Relaxed structures from a DFT study of one CO molecule in phosphosilicate glass with one P to eight Si (modelled as Si32P4O74)

They can include metastable forms, forms that only their symmetry keeps from distorting, and reference structures, such as a clean host or a free molecule. Many lattices were held, and may come from another functional. Learned potentials proposed many of the starting structures, and made any amorphous part.

A cell of the film with one added CO (1 C, 75 O, 4 P and 32 Si atoms), relaxed in r2SCAN+rVV10:
112
Lattice="12.1253 0.0608 -0.2685 0.059 11.2453 0.1404 -0.2671 0.1407 11.6367" pbc="T T T"
O 11.168 3.561 0.049
O 2.444 3.998 0.062
Si 11.017 7.201 0.077
O 3.064 10.433 0.142
Si 6.456 7.994 0.314
O 5.04 8.769 0.3
Si 9.081 9.668 0.312
O 5.425 0.075 0.642
O 7.15 2.028 0.568
O 7.637 9.035 0.681
Si 3.524 3.089 0.829
Si 4.425 10.116 0.933
O 0.917 0.133 1.287
O 6.318 6.778 1.36
O 11.019 6.75 1.64
O 9.661 10.397 1.611
O 2.79 1.925 1.664
O 4.325 4.04 1.856
Si 7.619 2.328 2.1
O 8.496 3.694 2.27
Si 1.572 1.14 2.377
O 4.179 9.899 2.503
O 1.681 6.516 2.59
O 8.545 1.176 2.724
O 0.421 2.123 2.916
Si 5.996 6.738 2.946
O 6.253 2.578 2.969
P 10.552 6.948 3.107
Si 9.203 10.923 3.066
Si 5.24 3.828 3.159
O 6.051 5.204 3.418
O 9.485 5.856 3.357
O 4.584 7.444 3.37
O 10.114 8.279 3.473
O 2.212 0.361 3.62
Si 9.238 4.254 3.588
O 7.179 7.556 3.669
O 7.961 10.114 3.681
O 10.69 3.613 3.81
P 1.167 5.954 3.818
Si 4.342 8.995 3.83
O 1.1 4.408 3.918
O 11.813 6.466 3.953
O 10.479 10.92 4.046
Si 0.101 3.117 4.124
O 4.292 3.584 4.445
Si 7.213 8.958 4.475
O 3.037 9.279 4.742
O 5.663 9.43 4.675
O 8.34 4.017 4.909
O 1.995 6.407 5.087
Si 2.244 10.666 5.06
O 0.718 10.343 5.445
Si 11.258 10.613 5.42
O 0.44 2.436 5.542
O 7.935 8.662 5.874
Si 4.509 3.873 6.018
O 2.94 0.207 6.111
O 10.914 0.684 6.179
O 6.054 4.234 6.294
Si 7.655 4.475 6.305
O 10.784 9.335 6.294
O 3.628 5.184 6.478
P 2.174 5.762 6.534
O 8.031 6.03 6.522
Si 11.758 1.992 6.584
O 3.957 2.595 6.8
O 1.108 4.846 6.905
Si 7.991 7.557 7.041
O 10.728 3.099 7.141
Si 3.79 1.037 7.187
O 5.253 0.409 7.395
O 2.312 7.041 7.411
O 8.207 3.566 7.532
Si 10.462 9.026 7.846
O 6.648 7.73 7.893
O 9.291 7.911 7.93
O 0.629 1.486 8.024
Si 9.569 3.104 8.262
O 7.685 11.258 8.38
O 3.073 0.976 8.64
O 10.117 10.403 8.607
O 11.713 8.421 8.665
O 4.331 7.589 8.927
Si 6.149 11.277 8.857
O 9.46 1.687 9.029
Si 2.798 7.213 8.981
Si 1.759 1.778 9.122
Si 5.789 8.194 9.149
O 2.039 3.355 9.208
Si 9.038 11.39 9.249
O 5.719 9.798 9.345
O 9.937 4.238 9.366
C 5.784 4.612 9.511
O 2.532 5.836 9.744
O 2.014 8.396 9.722
O 5.924 1.116 9.918
O 6.712 4.458 10.147
Si 1.704 4.552 10.221
O 0.108 4.908 10.189
Si 0.505 8.64 10.227
O 6.452 7.542 10.475
O 1.318 1.285 10.586
P 10.839 4.633 10.57
O 0.377 10.137 10.807
O 8.723 10.905 10.763
O 10.223 6.043 10.892
Si 5.586 1.527 11.447
O 4.333 2.567 11.438
O 0.098 7.636 11.442
O 9.768 8.583 11.468
Si 1.313 11.179 11.606

A cell of the film with one added CO (1 C, 75 O, 4 P and 32 Si atoms), relaxed in r2SCAN+rVV10:
112
Lattice="12.1253 0.0608 -0.2685 0.059 11.2453 0.1404 -0.2671 0.1407 11.6367" pbc="T T T"
O 11.187 3.538 0.034
O 2.437 4.028 0.052
Si 11.042 7.219 0.055
O 3.089 10.454 0.162
Si 6.463 7.985 0.331
O 5.057 8.777 0.343
Si 9.112 9.662 0.28
O 7.14 2.078 0.51
O 7.662 9.029 0.62
O 5.441 0.099 0.678
Si 3.496 3.105 0.829
Si 4.444 10.131 0.961
O 0.914 0.119 1.291
O 6.361 6.81 1.423
O 11.044 6.849 1.636
O 9.707 10.328 1.606
O 2.735 1.957 1.66
O 4.296 4.038 1.873
Si 7.618 2.322 2.049
O 8.515 3.664 2.266
Si 1.548 1.139 2.38
O 4.19 9.915 2.529
O 8.508 1.121 2.628
O 1.695 6.478 2.559
O 0.372 2.08 2.942
O 6.251 2.572 2.916
Si 6 6.735 2.996
Si 9.193 10.887 3.03
P 10.569 6.956 3.109
Si 5.234 3.812 3.157
O 9.508 5.844 3.285
O 6.036 5.19 3.422
O 4.59 7.456 3.4
O 2.229 0.372 3.609
Si 9.237 4.257 3.58
O 10.122 8.259 3.554
O 7.953 10.05 3.61
O 10.678 3.605 3.849
P 1.18 5.92 3.788
O 7.173 7.507 3.783
O 1.098 4.375 3.884
O 11.832 6.44 3.93
Si 4.348 9.009 3.854
O 10.444 10.933 4.04
Si 0.089 3.101 4.137
O 4.319 3.547 4.463
Si 7.218 8.956 4.501
O 5.673 9.449 4.694
O 3.039 9.296 4.76
O 8.317 4.068 4.895
O 2.018 6.366 5.053
Si 2.239 10.685 5.054
O 0.705 10.37 5.41
Si 11.247 10.636 5.402
C 6.887 1.414 5.53
O 7.854 0.818 5.553
O 0.453 2.449 5.563
O 7.94 8.736 5.916
Si 4.536 3.859 6.032
O 2.923 0.24 6.104
O 10.914 0.706 6.164
O 6.045 4.352 6.314
Si 7.653 4.546 6.299
O 10.788 9.362 6.288
O 3.588 5.125 6.495
P 2.153 5.742 6.516
O 8.079 6.089 6.498
Si 11.749 2.008 6.593
O 4.056 2.568 6.843
O 1.054 4.866 6.888
O 10.712 3.117 7.135
Si 8.021 7.601 7.057
Si 3.795 1.016 7.202
O 5.206 0.283 7.44
O 2.305 7.034 7.375
O 8.195 3.626 7.523
Si 10.482 9.065 7.843
O 6.692 7.728 7.933
O 9.322 7.944 7.946
O 0.594 1.498 8.054
Si 9.549 3.135 8.25
O 7.655 11.209 8.43
O 3.048 0.972 8.639
O 11.747 8.464 8.641
O 10.127 10.442 8.601
Si 2.803 7.207 8.94
O 4.345 7.545 8.87
Si 6.121 11.211 8.907
O 9.408 1.712 8.997
Si 8.971 0.161 9.109
Si 1.746 1.782 9.13
O 2.041 3.358 9.201
Si 5.793 8.137 9.176
O 9.922 4.25 9.374
O 5.722 9.736 9.426
O 2.525 5.835 9.709
O 2.046 8.401 9.694
O 5.873 1.087 9.924
Si 1.699 4.559 10.206
O 0.102 4.907 10.167
Si 0.54 8.653 10.206
O 6.398 7.458 10.514
O 1.326 1.299 10.604
P 10.845 4.626 10.569
O 0.416 10.142 10.8
O 8.765 10.948 10.78
O 10.241 6.032 10.924
Si 5.562 1.542 11.445
O 4.3 2.569 11.443
O 0.124 7.634 11.406
O 9.792 8.589 11.393
Si 1.334 11.186 11.615

A cell of the film with one added CO (1 C, 75 O, 4 P and 32 Si atoms), relaxed in r2SCAN+rVV10:
112
Lattice="12.1253 0.0608 -0.2685 0.059 11.2453 0.1404 -0.2671 0.1407 11.6367" pbc="T T T"
O 2.447 3.997 0.067
Si 11.043 7.216 0.054
O 3.105 10.44 0.108
O 11.116 3.567 0.171
Si 6.48 7.98 0.308
O 5.075 8.773 0.331
Si 9.1 9.649 0.32
O 7.151 2.083 0.545
O 5.462 0.087 0.64
O 7.677 8.987 0.715
Si 3.527 3.089 0.831
Si 4.453 10.131 0.926
O 0.965 0.105 1.306
O 6.323 6.745 1.331
O 11.092 6.855 1.632
O 9.704 10.369 1.614
O 2.791 1.938 1.685
O 4.343 4.041 1.844
Si 7.637 2.357 2.08
O 8.5 3.726 2.278
Si 1.588 1.129 2.397
O 1.778 6.399 2.523
O 4.158 9.932 2.491
O 8.567 1.187 2.665
O 0.411 2.079 2.939
Si 5.995 6.743 2.919
O 6.276 2.587 2.962
Si 9.215 10.936 3.044
Si 5.255 3.831 3.148
P 10.629 6.982 3.105
O 9.57 5.874 3.298
O 4.587 7.467 3.328
O 6.04 5.219 3.424
O 10.181 8.288 3.542
Si 9.264 4.294 3.582
O 7.181 7.571 3.628
O 7.96 10.131 3.636
O 2.23 0.37 3.652
O 10.685 3.589 3.805
P 1.239 5.898 3.767
Si 4.335 9.011 3.805
O 1.104 4.364 3.914
O 11.919 6.498 3.899
Si 0.091 3.088 4.137
O 10.469 10.942 4.05
O 4.304 3.563 4.428
Si 7.21 8.976 4.432
O 5.662 9.447 4.639
O 3.034 9.274 4.734
O 8.363 4.122 4.91
O 2.087 6.356 5.027
Si 2.236 10.653 5.076
O 0.703 10.328 5.443
Si 11.242 10.607 5.421
O 0.406 2.428 5.57
O 7.93 8.694 5.832
Si 4.543 3.846 5.998
O 2.921 0.178 6.146
O 10.9 0.672 6.192
O 6.089 4.159 6.289
Si 7.663 4.528 6.312
O 10.744 9.343 6.304
C 10.796 5.683 6.407
O 3.75 5.216 6.457
P 2.275 5.728 6.479
Si 11.763 1.954 6.622
O 7.919 6.101 6.575
O 3.926 2.599 6.781
O 1.267 4.741 6.828
Si 7.907 7.647 7.048
Si 3.781 1.041 7.187
O 10.766 3.039 7.276
O 5.258 0.439 7.378
O 2.328 7.008 7.365
O 8.256 3.643 7.531
O 11.033 6.031 7.462
O 6.54 7.885 7.841
Si 10.404 9.079 7.862
O 0.67 1.415 8.017
O 9.175 8.031 7.974
Si 9.541 3.095 8.323
O 7.628 11.117 8.416
O 10.116 10.471 8.621
O 3.107 0.991 8.663
O 11.656 8.466 8.667
Si 6.09 11.259 8.867
Si 2.757 7.19 8.953
O 4.307 7.493 8.983
O 9.303 1.685 9.056
Si 1.769 1.76 9.132
O 2.004 3.345 9.213
Si 5.714 8.225 9.156
Si 8.97 11.37 9.273
O 5.534 9.823 9.368
O 9.876 4.181 9.481
O 1.987 8.419 9.631
O 2.417 5.838 9.727
O 5.931 1.126 9.91
Si 1.659 4.528 10.238
O 0.057 4.821 10.248
Si 0.496 8.655 10.194
O 6.47 7.592 10.443
O 1.321 1.28 10.6
P 10.797 4.599 10.66
O 0.396 10.132 10.823
O 8.688 10.9 10.795
O 10.212 6.032 10.941
Si 5.595 1.547 11.438
O 4.321 2.559 11.431
O 0.12 7.613 11.386
O 9.798 8.597 11.422
Si 1.342 11.168 11.614

A cell of the film with one added CO (1 C, 75 O, 4 P and 32 Si atoms), relaxed in r2SCAN+rVV10:
112
Lattice="12.1253 0.0608 -0.2685 0.059 11.2453 0.1404 -0.2671 0.1407 11.6367" pbc="T T T"
O 11.291 3.588 0.038
Si 11.008 7.204 0.058
O 3.133 10.57 0.229
Si 6.404 7.977 0.318
Si 9.063 9.641 0.292
O 5.011 8.791 0.354
O 7.163 2.096 0.538
O 5.53 0.086 0.646
O 7.626 8.987 0.638
Si 3.516 3.125 0.811
Si 4.487 10.172 0.994
O 0.876 0.217 1.243
O 6.289 6.776 1.382
O 10.955 6.771 1.624
O 9.643 10.333 1.612
O 2.711 2.031 1.674
O 4.324 4.057 1.851
Si 7.613 2.321 2.09
C 1.462 8.862 2.184
O 8.504 3.667 2.305
Si 1.524 1.188 2.362
O 1.677 6.279 2.502
O 4.333 9.991 2.582
O 8.522 1.137 2.681
O 0.539 8.949 2.847
O 0.336 2.088 2.959
O 6.242 2.576 2.952
Si 5.977 6.745 2.968
P 10.522 6.925 3.108
Si 9.185 10.89 3.056
Si 5.231 3.829 3.157
O 6.025 5.21 3.439
O 9.485 5.811 3.363
O 4.578 7.484 3.388
O 10.057 8.228 3.532
O 2.199 0.36 3.557
Si 9.212 4.226 3.639
O 7.173 7.539 3.697
O 7.939 10.099 3.686
P 1.151 5.857 3.782
O 10.648 3.567 3.915
O 11.82 6.442 3.897
Si 4.389 9.034 3.882
O 1.067 4.333 3.998
O 10.466 10.888 4.035
Si 0.054 3.061 4.19
O 4.299 3.573 4.456
Si 7.239 8.934 4.514
O 3.052 9.328 4.747
O 5.694 9.389 4.787
O 8.289 4.017 4.945
O 1.994 6.393 5.011
Si 2.247 10.717 5.035
Si 11.254 10.609 5.411
O 0.727 10.415 5.456
O 0.433 2.374 5.592
O 8.019 8.647 5.882
O 2.965 0.288 6.046
Si 4.498 3.898 6.025
O 10.845 0.666 6.173
O 6.027 4.289 6.341
O 10.838 9.321 6.301
Si 7.633 4.489 6.352
O 3.59 5.199 6.463
P 2.139 5.787 6.485
Si 11.711 1.945 6.612
O 8.042 6.034 6.565
O 3.978 2.627 6.837
O 1.061 4.887 6.858
O 10.698 3.078 7.146
Si 8.052 7.564 7.07
Si 3.8 1.06 7.173
O 2.264 7.083 7.342
O 5.248 0.404 7.395
O 8.183 3.577 7.579
O 6.734 7.807 7.936
O 9.373 7.881 7.94
Si 10.514 9.024 7.855
O 0.562 1.421 8.062
Si 9.553 3.093 8.28
O 7.674 11.22 8.381
O 3.044 0.958 8.602
O 10.122 10.39 8.616
O 11.778 8.452 8.675
O 4.34 7.613 8.761
Si 2.815 7.218 8.898
Si 6.139 11.275 8.863
O 9.436 1.67 9.032
Si 1.738 1.765 9.094
O 2.011 3.344 9.13
Si 5.775 8.208 9.134
Si 9.027 11.369 9.247
O 9.968 4.207 9.386
O 5.691 9.808 9.381
O 2.598 5.804 9.61
O 2.066 8.352 9.746
O 5.926 1.14 9.902
Si 1.735 4.561 10.138
O 0.143 4.953 10.126
Si 0.562 8.637 10.247
P 10.902 4.643 10.549
O 6.326 7.499 10.48
O 1.345 1.318 10.581
O 0.481 10.137 10.821
O 8.707 10.902 10.766
O 10.251 6.038 10.867
Si 5.607 1.553 11.436
O 9.765 8.581 11.414
O 4.32 2.547 11.455
O 0.102 7.645 11.455
O 2.227 4.183 11.616
Si 1.363 11.226 11.615

A cell of the film with one added CO (1 C, 75 O, 4 P and 32 Si atoms), relaxed in r2SCAN+rVV10:
112
Lattice="12.1253 0.0608 -0.2685 0.059 11.2453 0.1404 -0.2671 0.1407 11.6367" pbc="T T T"
O 11.217 3.598 0.025
Si 10.966 7.239 0.042
O 3.087 10.581 0.189
Si 6.387 8.024 0.309
O 4.985 8.824 0.323
Si 9.037 9.685 0.278
O 7.131 2.111 0.516
O 5.471 0.122 0.638
O 7.594 9.05 0.634
Si 3.486 3.147 0.794
Si 4.437 10.196 0.965
O 0.843 0.248 1.222
O 6.271 6.829 1.378
O 10.938 6.838 1.617
O 9.632 10.364 1.598
O 2.704 2.034 1.654
O 4.29 4.084 1.833
Si 7.585 2.347 2.065
C 1.391 8.909 2.158
Si 1.499 1.214 2.341
O 8.476 3.695 2.271
O 1.65 6.327 2.501
O 4.261 10.004 2.55
O 8.496 1.167 2.662
O 0.325 2.137 2.928
O 6.215 2.607 2.927
O 0.52 8.992 2.888
Si 5.95 6.782 2.962
Si 9.167 10.922 3.04
Si 5.204 3.859 3.135
P 10.492 6.964 3.099
O 9.454 5.844 3.322
O 5.997 5.242 3.413
O 4.547 7.514 3.383
O 2.151 0.382 3.544
O 10.021 8.259 3.54
Si 9.187 4.258 3.601
O 7.14 7.57 3.706
O 7.923 10.128 3.671
P 1.122 5.899 3.778
O 10.625 3.605 3.877
O 11.786 6.472 3.889
Si 4.348 9.068 3.863
O 1.045 4.374 3.989
O 10.45 10.928 4.016
Si 0.031 3.101 4.164
O 4.276 3.602 4.437
Si 7.203 8.978 4.501
O 3.019 9.363 4.742
O 5.658 9.448 4.747
O 8.267 4.048 4.909
O 1.96 6.437 5.01
Si 2.214 10.752 5.029
Si 11.222 10.65 5.403
O 0.698 10.456 5.472
O 0.399 2.409 5.566
O 7.957 8.702 5.887
O 2.942 0.336 6.025
Si 4.482 3.936 6.004
O 10.803 0.711 6.157
O 6.01 4.34 6.309
Si 7.617 4.529 6.315
O 10.789 9.364 6.285
O 3.57 5.235 6.441
P 2.119 5.821 6.478
O 8.042 6.072 6.519
Si 11.682 1.984 6.591
O 3.972 2.666 6.826
O 1.043 4.92 6.854
O 10.684 3.124 7.139
Si 8.013 7.594 7.051
Si 3.779 1.099 7.156
O 2.253 7.112 7.341
O 5.221 0.429 7.377
O 8.161 3.614 7.541
Si 10.472 9.063 7.839
O 6.683 7.775 7.917
O 9.322 7.929 7.932
O 0.541 1.447 8.029
Si 9.524 3.135 8.259
O 7.651 11.258 8.366
O 3.021 1.003 8.584
O 11.738 8.48 8.647
O 10.097 10.431 8.606
O 4.311 7.619 8.805
Si 6.114 11.295 8.842
Si 2.779 7.244 8.905
O 9.409 1.713 9.012
Si 8.943 0.167 9.093
Si 1.706 1.796 9.073
O 1.963 3.378 9.122
Si 5.756 8.214 9.128
O 5.68 9.818 9.342
O 9.914 4.253 9.37
O 2.536 5.837 9.621
O 2.024 8.392 9.73
O 5.888 1.149 9.889
Si 1.681 4.585 10.139
O 0.09 4.973 10.134
Si 0.516 8.669 10.223
P 10.842 4.667 10.546
O 6.337 7.537 10.478
O 1.305 1.34 10.555
O 0.423 10.166 10.801
O 8.685 10.949 10.755
O 10.198 6.061 10.879
Si 5.569 1.577 11.418
O 4.294 2.586 11.428
O 0.057 7.669 11.425
O 9.721 8.614 11.391
O 2.177 4.195 11.614
Si 1.318 11.249 11.59

A cell of the film with one added CO (1 C, 75 O, 4 P and 32 Si atoms), relaxed in r2SCAN+rVV10:
112
Lattice="12.1253 0.0608 -0.2685 0.059 11.2453 0.1404 -0.2671 0.1407 11.6367" pbc="T T T"
C 10.839 1.371 -0.054
Si 11.08 7.2 0.069
O 11.596 3.898 0.156
O 3.149 10.443 0.201
Si 6.421 7.876 0.334
Si 9.061 9.598 0.314
O 5.042 8.706 0.401
O 9.993 1.775 0.586
O 7.135 2.066 0.604
O 7.659 8.867 0.639
Si 3.509 3.116 0.832
O 5.581 11.277 0.786
Si 4.501 10.098 0.992
O 1.001 0.05 1.356
O 6.308 6.667 1.391
O 10.986 6.642 1.596
O 9.565 10.36 1.625
O 2.694 2.014 1.671
O 4.303 4.038 1.891
Si 7.577 2.301 2.157
Si 1.59 1.12 2.422
O 8.463 3.652 2.377
O 1.711 6.374 2.524
O 4.293 9.925 2.575
O 8.444 1.117 2.801
O 0.357 1.984 2.996
O 6.197 2.536 3.004
Si 5.974 6.674 2.975
P 10.573 6.879 3.08
Si 9.114 10.868 3.09
Si 5.196 3.791 3.203
O 9.515 5.798 3.404
O 4.57 7.416 3.361
O 10.153 8.223 3.418
O 6.011 5.156 3.497
O 2.336 0.405 3.65
Si 9.228 4.209 3.682
O 7.165 7.477 3.701
O 7.874 10.03 3.657
P 1.189 5.846 3.763
O 10.667 3.529 3.891
O 1.079 4.305 3.891
O 11.856 6.413 3.903
Si 4.358 8.956 3.867
O 10.377 10.857 4.085
Si 0.079 3.033 4.174
O 4.255 3.533 4.492
Si 7.202 8.874 4.513
O 3.015 9.247 4.72
O 5.653 9.307 4.792
O 8.346 4.009 5.022
O 2.045 6.293 5.02
Si 2.252 10.648 5.042
O 0.696 10.366 5.31
Si 11.254 10.582 5.403
O 0.459 2.397 5.606
O 8.027 8.614 5.86
Si 4.489 3.794 6.067
O 2.902 0.116 6.163
O 10.932 0.639 6.19
O 10.887 9.29 6.307
O 6.039 4.119 6.382
Si 7.628 4.452 6.409
O 3.614 5.113 6.53
P 2.163 5.711 6.5
Si 11.758 1.945 6.633
O 7.899 6.028 6.595
O 3.926 2.509 6.83
O 1.075 4.822 6.874
Si 8.048 7.557 7.072
Si 3.761 0.952 7.224
O 10.711 3.05 7.169
O 2.277 7.024 7.335
O 5.22 0.321 7.443
O 8.24 3.638 7.678
Si 10.537 8.966 7.849
O 9.423 7.794 7.882
O 6.801 7.929 7.99
O 0.588 1.448 8.114
Si 9.598 3.062 8.334
O 7.645 11.178 8.384
O 10.091 10.323 8.597
O 3.043 0.886 8.675
O 4.367 7.656 8.69
O 11.784 8.412 8.705
Si 2.861 7.2 8.872
Si 6.127 11.248 8.915
O 9.411 1.608 9.008
Si 1.764 1.735 9.167
O 2.098 3.304 9.179
Si 5.785 8.219 9.167
Si 9.006 11.305 9.235
O 10.102 4.056 9.526
O 5.691 9.802 9.504
O 2.735 5.777 9.596
O 2.088 8.312 9.726
O 5.938 1.143 9.931
O 0.245 5.008 10.01
Si 1.827 4.566 10.126
Si 0.597 8.618 10.254
P 11.056 4.736 10.544
O 6.291 7.419 10.48
O 1.383 1.295 10.665
O 10.33 6.117 10.734
O 8.676 10.82 10.75
O 0.501 10.128 10.801
Si 5.6 1.525 11.472
O 4.316 2.522 11.49
O 0.182 7.656 11.502
O 9.845 8.594 11.487
O 2.258 4.206 11.628
Si 1.39 11.166 11.653

A cell of the film (74 O, 4 P and 32 Si atoms), relaxed in r2SCAN+rVV10:
110
Lattice="12.1253 0.0608 -0.2685 0.059 11.2453 0.1404 -0.2671 0.1407 11.6367" pbc="T T T"
O 11.222 3.555 0.029
O 2.45 4.02 0.052
Si 11.022 7.204 0.083
O 3.072 10.442 0.154
Si 6.449 7.983 0.305
O 5.043 8.776 0.298
Si 9.081 9.661 0.3
O 5.433 0.09 0.641
O 7.144 2.059 0.553
O 7.64 9.018 0.657
Si 3.519 3.102 0.823
Si 4.438 10.125 0.935
O 0.914 0.133 1.288
O 6.312 6.778 1.364
O 11.004 6.765 1.649
O 9.656 10.38 1.607
O 2.769 1.945 1.654
O 4.317 4.043 1.861
Si 7.611 2.333 2.092
O 8.492 3.694 2.281
Si 1.566 1.146 2.373
O 4.205 9.907 2.508
O 1.671 6.512 2.581
O 8.533 1.169 2.699
O 0.405 2.111 2.925
Si 5.993 6.738 2.949
O 6.245 2.576 2.963
P 10.545 6.948 3.121
Si 9.19 10.918 3.056
Si 5.236 3.829 3.16
O 6.049 5.204 3.42
O 9.484 5.85 3.37
O 4.581 7.444 3.373
O 10.105 8.275 3.501
O 2.226 0.371 3.61
Si 9.229 4.25 3.605
O 7.177 7.554 3.672
O 7.945 10.114 3.668
O 10.68 3.603 3.826
P 1.162 5.948 3.81
Si 4.345 8.996 3.833
O 1.088 4.403 3.906
O 11.813 6.467 3.957
O 10.461 10.92 4.043
Si 0.093 3.112 4.129
O 4.293 3.587 4.451
Si 7.212 8.957 4.477
O 3.032 9.283 4.732
O 5.662 9.42 4.691
O 8.327 4.011 4.923
Si 2.242 10.672 5.047
O 2.002 6.393 5.074
O 0.712 10.354 5.417
Si 11.255 10.616 5.41
O 0.444 2.44 5.549
O 7.949 8.668 5.87
Si 4.507 3.87 6.025
O 2.933 0.207 6.107
O 10.912 0.687 6.17
O 6.044 4.252 6.318
Si 7.649 4.483 6.321
O 10.799 9.338 6.295
O 3.611 5.169 6.495
P 2.161 5.761 6.53
O 8.039 6.037 6.515
Si 11.751 1.994 6.584
O 3.971 2.584 6.803
O 1.084 4.857 6.9
Si 8.003 7.563 7.037
O 10.714 3.1 7.13
Si 3.787 1.026 7.187
O 5.242 0.38 7.4
O 2.299 7.047 7.397
O 8.2 3.584 7.556
Si 10.471 9.031 7.846
O 6.663 7.738 7.89
O 9.304 7.914 7.926
O 0.611 1.49 8.034
Si 9.57 3.112 8.265
O 7.687 11.273 8.377
O 3.06 0.969 8.634
O 10.118 10.41 8.602
O 11.717 8.426 8.672
O 4.332 7.608 8.885
Si 6.152 11.272 8.861
O 9.465 1.694 9.033
Si 2.804 7.218 8.962
Si 1.752 1.777 9.122
Si 5.796 8.186 9.143
O 2.04 3.353 9.202
Si 9.04 11.397 9.246
O 9.957 4.244 9.365
O 5.749 9.789 9.363
O 2.569 5.826 9.712
O 2.018 8.384 9.727
O 5.917 1.119 9.912
Si 1.719 4.561 10.206
O 0.127 4.939 10.168
Si 0.512 8.639 10.234
O 6.426 7.508 10.472
O 1.32 1.288 10.59
P 10.869 4.638 10.561
O 0.39 10.138 10.807
O 8.724 10.907 10.758
O 10.24 6.037 10.904
Si 5.581 1.543 11.438
O 4.325 2.577 11.432
O 0.106 7.639 11.453
O 9.775 8.583 11.453
Si 1.319 11.182 11.61

A cell of the film with one added CO (1 C, 75 O, 4 P and 32 Si atoms), relaxed in r2SCAN+rVV10:
112
Lattice="12.0731 -0.0934 -0.0073 -0.094 11.4388 0.0469 -0.0072 0.0464 11.8446" pbc="T T T"
O 0.376 0.68 0.128
O 3.022 1.074 0.094
Si 4.095 5.961 0.178
O 5.565 1.678 0.283
O 1.325 3.106 0.347
Si 8.557 10.199 0.406
O 9.923 11.043 0.356
Si 7.136 1.421 0.45
O 7.602 4.841 0.456
O 7.319 11.242 0.539
Si 1.6 1.542 0.666
O 4.025 9.891 0.744
O 9.978 2.756 0.798
Si 1.448 4.644 0.76
P 6.959 6.105 0.776
O 3.009 5.035 0.922
O 5.431 6.021 1.127
O 8.598 9.254 1.725
O 7.628 2.175 1.81
O 7.601 6.814 2.03
O 6.047 8.845 2.042
Si 9.139 2.638 2.19
O 0.709 4.837 2.211
Si 4.657 9.622 2.183
O 1.588 1.291 2.253
O 0.731 7.405 2.379
Si 7.503 8.381 2.522
O 4.903 11.044 2.946
O 9.356 4.016 3.031
P 0.549 6.141 3.071
O 3.675 8.705 3.106
O 9.648 1.465 3.173
Si 1.118 0.378 3.474
O 1.806 10.424 3.581
O 11.537 11.328 3.573
O 11.204 5.853 3.707
O 7.7 8.546 4.119
Si 10.267 0.412 4.205
Si 10.289 4.596 4.215
O 1.593 5.877 4.228
Si 2.801 9.399 4.29
O 9.155 10.652 4.58
Si 5.046 11.164 4.558
O 1.525 1.309 4.728
O 11.318 3.478 4.799
O 4.807 1.27 4.939
O 6.537 10.772 4.997
Si 7.868 9.848 5.101
O 2.005 8.318 5.19
O 3.886 10.223 5.208
Si 2.343 6.747 5.379
O 3.976 6.656 5.364
O 9.367 5.095 5.454
O 10.609 1.107 5.636
Si 11.195 2.53 6.122
O 10.999 8.059 6.065
O 5.096 3.37 6.156
Si 1.689 1.425 6.299
P 4.678 1.885 6.374
O 6.074 5.708 6.624
Si 4.972 6.88 6.638
O 3.15 2.014 6.66
O 5.786 8.255 6.699
O 8.026 9.439 6.672
O 7.631 3.633 6.848
O 1.817 6.126 6.783
O 0.552 2.411 6.861
Si 9.065 4.372 6.88
O 1.461 11.33 6.924
Si 6.152 4.182 7.118
O 10.195 3.247 7.159
C 10.823 8.124 7.186
O 5.429 1.198 7.416
Si 6.854 8.966 7.702
O 4.031 6.855 7.963
O 9.082 5.438 8.083
O 3.479 10.542 8.073
Si 2.658 6.012 8.169
P 1.994 10.932 8.342
O 6.1 10.181 8.446
O 3.108 4.5 8.536
O 5.723 4.077 8.665
O 1.242 9.59 8.661
O 7.413 7.987 8.874
Si 4.703 10.472 9.18
O 1.91 0.545 9.298
O 11.389 5.627 9.325
O 1.814 6.622 9.38
Si 4.36 4.166 9.534
Si 9.796 5.44 9.537
O 4.828 0.299 10.1
O 4.301 9.186 10.095
Si 0.433 6.482 10.201
Si 0.598 9.432 10.193
O 4.042 2.801 10.269
O 9.586 4.031 10.276
O 9.217 6.731 10.33
O 11.5 10.436 10.252
O 10.51 1.531 10.399
Si 8.03 7.823 10.364
O -0.071 7.993 10.443
O 4.511 5.375 10.603
O 8.435 9.282 10.936
Si 11.141 0.232 11.145
Si 4.339 1.459 11.098
O 7.999 2.06 11.053
Si 9.513 2.643 11.074
O 1.87 9.533 11.192
Si 3.388 9.021 11.419
O 0.702 5.647 11.548
O 6.939 7.226 11.455
O 3.455 7.47 11.852
